Relaxed point defects in PtBi (P63/mmc)

Each is one defect in a periodic cell, named by the atoms that it adds and removes. Nearby atoms may have rearranged, and its site needn't be the most stable one. Unless it was free, the lattice is the bulk crystal's, which may come from another functional.

One Pt vacancy (Bi24Pt23), relaxed in PBEsol:
47
Lattice="8.7241 0 -5.4877 -4.362 7.5553 -5.4877 4.362 7.5553 5.4877" pbc="T T T"
Pt 4.362 7.555 -8.233
Bi 4.381 5.033 -6.837
Bi 2.168 8.8 -6.837
Bi 6.537 8.833 -6.837
Pt 6.59 3.743 -5.479
Pt 2.181 3.778 -5.488
Pt -0.054 7.532 -5.479
Pt 4.362 7.555 -5.456
Pt 6.55 11.391 -5.479
Bi 8.743 2.446 -4.092
Bi 4.382 2.515 -4.103
Bi -2.253 6.315 -4.092
Bi 2.16 6.29 -4.121
Bi 6.559 6.281 -4.121
Bi -0.012 10.058 -4.103
Bi 4.367 10.095 -4.121
Bi 8.717 10.092 -4.103
Bi 6.596 13.904 -4.092
Pt 4.362 0 -2.744
Pt 2.207 3.738 -2.748
Pt -2.181 3.778 -2.744
Pt 6.59 3.78 -2.739
Pt -0.021 7.513 -2.739
Pt 4.362 7.555 -2.744
Pt 8.745 7.598 -2.748
Pt 2.134 11.33 -2.748
Pt 6.517 11.373 -2.739
Bi 2.128 1.206 -1.396
Bi 0.007 5.018 -1.385
Bi 4.357 5.016 -1.367
Bi 8.737 5.053 -1.385
Bi 2.165 8.829 -1.367
Bi 6.564 8.821 -1.367
Bi 10.977 8.795 -1.396
Bi 4.342 12.595 -1.385
Bi -0.019 12.664 -1.396
Pt 2.175 3.719 -0.008
Pt 6.543 3.778 0
Pt 0 7.555 0
Pt 4.362 7.555 -0.031
Pt 8.778 7.579 -0.008
Pt 2.134 11.368 -0.008
Bi 2.187 6.277 1.349
Bi 6.556 6.311 1.349
Bi 4.343 10.078 1.349
Pt 2.181 3.778 2.744
Pt 4.362 7.555 2.745

One Bi vacancy (Bi23Pt24), relaxed in PBEsol:
47
Lattice="8.7241 0 -5.4877 -4.362 7.5553 -5.4877 4.362 7.5553 5.4877" pbc="T T T"
Pt 4.354 7.507 -8.265
Pt 6.552 3.777 -8.216
Bi 2.23 8.845 -6.986
Bi 6.492 8.841 -6.986
Bi 4.37 5.041 -6.86
Pt 6.497 3.795 -5.454
Pt 0.077 7.574 -5.502
Pt 4.365 7.563 -5.504
Pt 8.67 7.612 -5.502
Pt 6.535 11.332 -5.504
Pt 8.732 15.062 -5.454
Bi 4.35 2.487 -4.118
Bi -2.148 6.301 -4.118
Bi 2.201 6.284 -4.116
Bi 6.564 6.322 -4.114
Bi 0.012 10.042 -4.114
Bi 4.362 10.074 -4.141
Bi 8.724 10.097 -4.116
Bi 6.51 13.857 -4.114
Pt 6.505 3.809 -2.777
Pt 2.176 3.771 -2.728
Pt 0.022 7.48 -2.73
Pt 4.378 7.563 -2.748
Pt 8.778 7.612 -2.73
Pt 2.18 11.315 -2.748
Pt 6.528 11.343 -2.748
Bi 8.726 4.979 -1.498
Bi 4.362 5.028 -1.372
Bi 2.178 8.813 -1.372
Bi 6.546 8.813 -1.372
Bi -0.008 12.597 -1.372
Bi 4.362 12.596 -1.372
Bi 2.132 1.29 -1.246
Bi -0.002 4.979 -1.246
Bi 10.956 8.841 -1.246
Pt 2.219 3.809 0.033
Pt 6.548 3.771 -0.016
Pt 8.702 7.48 -0.014
Pt 4.346 7.563 0.004
Pt 2.196 11.343 0.004
Pt 6.544 11.315 0.004
Bi 2.16 6.322 1.37
Bi 6.523 6.284 1.372
Bi 4.362 10.074 1.397
Pt 2.227 3.795 2.71
Pt 4.359 7.563 2.76
Pt 8.647 7.574 2.758
